Relaxed point defects in Cs2Te5 (C2/m)

Each is one defect in a periodic cell, named by the atoms that it adds and removes. Nearby atoms may have rearranged, and its site needn't be the most stable one. Unless it was free, the lattice is the bulk crystal's, which may come from another functional.

One interstitial H atom (Cs14HTe35, charge +1), relaxed in r2SCAN:
50
Lattice="0 9.5806 0 4.3903 0 15.5494 11.4352 4.7903 -10.5094" pbc="T T T"
H 10.794 5.142 -6.859
Te 10.545 6.852 -6.769
Te 10.511 12.268 -6.585
Te 8.469 4.697 -5.141
Te 7.025 7.006 -3.974
Te 7.055 12.162 -3.914
Cs 3.834 4.786 -3.363
Cs 10.115 9.558 -3.425
Cs 11.083 4.835 -1.98
Cs 4.877 9.605 -1.837
Te 1.661 2.204 -1.317
Te 7.905 7.019 -1.339
Te 7.967 12.161 -1.287
Te 1.684 7.433 -1.242
Te 12.333 9.585 -0.144
Te 6.182 4.807 -0.042
Te 10.603 11.779 1.125
Te 4.505 2.632 1.235
Te 4.471 6.946 1.212
Te 10.678 7.401 1.199
Cs 13.563 4.777 1.708
Cs 1.245 4.778 1.802
Cs 7.471 9.56 1.816
Cs 8.456 4.817 3.234
Cs 14.549 9.623 3.15
Cs 2.405 9.572 3.275
Te 11.36 11.781 3.8
Te 5.297 2.598 3.898
Te 5.275 6.975 3.87
Te 11.432 7.381 3.889
Te 3.54 4.792 5.14
Te 9.661 9.611 5.118
Te 13.944 7.069 6.138
Te 7.924 2.196 6.348
Te 14.091 12.17 6.297
Te 1.841 2.595 6.424
Te 1.809 6.993 6.392
Te 7.982 7.396 6.41
Cs 10.874 4.756 6.935
Cs 4.795 9.562 7.019
Cs 5.769 4.842 8.45
Cs 11.901 9.626 8.397
Te 8.695 2.213 9.016
Te 2.63 2.6 9.093
Te 2.573 7.011 9.061
Te 8.754 7.399 9.077
Te 7.03 9.601 10.336
Te 5.27 2.213 11.563
Te 5.316 7.419 11.637
Te 4.383 9.572 15.474

One interstitial H atom (Cs14HTe35, charge -1), relaxed in r2SCAN:
50
Lattice="0 9.5806 0 4.3903 0 15.5494 11.4352 4.7903 -10.5094" pbc="T T T"
Te 10.517 6.975 -6.598
Te 10.496 12.189 -6.56
Te 8.803 4.817 -5.259
Te 13.047 7.374 -4.256
Te 13.149 11.774 -4.131
Te 7.014 6.964 -4.005
Te 7.052 12.193 -3.936
Cs 10.001 9.574 -3.42
Cs 3.752 4.69 -3.337
Cs 11.069 4.835 -1.962
Cs 4.828 9.591 -1.891
Te 13.984 11.758 -1.475
Te 7.859 7.015 -1.349
Te 1.644 7.382 -1.267
Te 7.904 12.17 -1.286
Te 1.646 2.14 -1.09
Te 12.378 9.493 -0.168
Te 6.244 4.816 0.041
H 2.351 2.165 0.462
Te 10.597 11.74 1.13
Te 10.624 7.365 1.167
Te 4.467 6.962 1.312
Te 4.67 2.642 1.486
Cs 13.532 4.775 1.7
Cs 1.247 4.766 1.866
Cs 7.459 9.54 1.872
Cs 14.576 9.499 3.166
Cs 8.469 4.805 3.309
Cs 2.276 9.617 3.256
Te 11.383 11.759 3.801
Te 11.409 7.374 3.859
Te 5.266 6.993 3.977
Te 5.402 2.62 4.148
Te 15.657 4.741 5.063
Te 3.427 4.755 5.224
Te 9.699 9.565 5.165
Te 13.952 6.972 6.267
Te 14.017 12.111 6.339
Te 7.96 2.187 6.436
Te 8.003 7.417 6.512
Cs 4.729 9.579 7.019
Cs 10.869 4.766 7.052
Cs 5.797 4.845 8.427
Cs 11.904 9.56 8.483
Te 2.714 2.584 9.027
Te 8.728 2.168 9.112
Te 8.78 7.362 9.19
Te 6.842 9.685 10.345
Te 4.978 2.249 11.145
Te 5.242 7.388 11.614

One interstitial H atom (Cs14HTe35, atomic moments summing to 0.6 μB), loosely relaxed in r2SCAN:
50
Lattice="0 9.5806 0 4.3903 0 15.5494 11.4352 4.7903 -10.5094" pbc="T T T"
Te 10.51 6.969 -6.502
Te 10.508 12.17 -6.533
Te 8.755 4.769 -5.272
Te 13.171 7.368 -4.166
Te 13.15 11.766 -4.114
Te 7.015 6.949 -3.976
Te 7.055 12.167 -3.946
Cs 3.78 4.698 -3.363
Cs 10.022 9.55 -3.404
Cs 11.02 4.802 -1.953
Cs 4.815 9.581 -1.897
Te 13.966 11.763 -1.452
Te 7.845 7.008 -1.321
Te 1.645 7.382 -1.276
Te 7.869 12.149 -1.291
Te 1.592 2.164 -1.235
Te 12.305 9.594 -0.095
Te 6.202 4.827 -0.009
H 2.574 2.311 0.191
Te 10.656 7.378 1.248
Te 10.587 11.733 1.156
Te 4.452 6.963 1.298
Te 4.634 2.599 1.431
Cs 13.541 4.735 1.765
Cs 1.252 4.735 1.864
Cs 7.448 9.518 1.865
Cs 14.563 9.535 3.178
Cs 8.445 4.84 3.307
Cs 2.269 9.608 3.295
Te 11.369 11.769 3.823
Te 11.426 7.382 3.928
Te 5.237 6.992 3.962
Te 5.36 2.61 4.1
Te 15.706 14.317 5.082
Te 3.481 4.793 5.211
Te 9.675 9.576 5.159
Te 7.945 2.209 6.397
Te 14.035 6.963 6.375
Te 14.054 12.135 6.361
Te 8.003 7.426 6.512
Cs 4.728 9.58 7.014
Cs 10.897 4.771 7.051
Cs 5.761 4.849 8.404
Cs 11.908 9.574 8.482
Te 8.696 2.167 9.072
Te 2.613 2.544 9.125
Te 8.777 7.389 9.189
Te 6.888 9.613 10.287
Te 4.961 2.225 11.045
Te 5.249 7.373 11.609
